Relaxed surfaces of NbTi3C4 (R-3m)

Miller indices refer to the conventional cell with roughly a = 3.1 Å, c = 30.3 Å. A slab's termination, or an adsorbate's site, needn't be the most stable one. Unless it was free, the lattice is the bulk crystal's, which may come from another functional.

A (01-18) slab (20 C, 5 Nb and 15 Ti atoms), relaxed in r2SCAN:
40
Lattice="3.0932 0 0 0 12.347 0 0 0 23.5751" pbc="T T F"
C 0 3.023 7.366
C 0 6.179 7.387
C 0 9.226 7.438
C 0 12.28 7.421
Ti 1.547 1.451 7.511
Nb 1.547 4.624 7.504
Ti 1.547 7.718 7.541
Ti 1.547 10.745 7.549
C 1.547 1.464 9.558
Nb 0 3.03 9.632
C 1.547 4.629 9.567
C 1.547 7.681 9.602
C 1.547 10.745 9.609
Ti 0 12.263 9.63
Ti 0 6.183 9.654
Ti 0 9.22 9.651
Nb 1.547 1.498 11.788
C 0 3.09 11.807
Ti 1.547 4.623 11.785
C 0 6.144 11.782
Ti 1.547 7.672 11.788
C 0 9.2 11.793
Ti 1.547 10.72 11.79
C 0 12.254 11.768
Ti 0 3.08 13.945
Ti 0 6.123 13.924
Ti 0 9.16 13.921
Nb 0 12.313 13.943
C 1.547 1.532 14.017
C 1.547 4.599 13.966
C 1.547 7.662 13.973
C 1.547 10.714 14.008
Ti 1.547 4.598 16.026
Ti 1.547 7.626 16.034
Ti 1.547 1.545 16.065
C 0 6.117 16.137
Nb 1.547 10.719 16.072
C 0 3.063 16.154
C 0 9.165 16.188
C 0 12.321 16.209
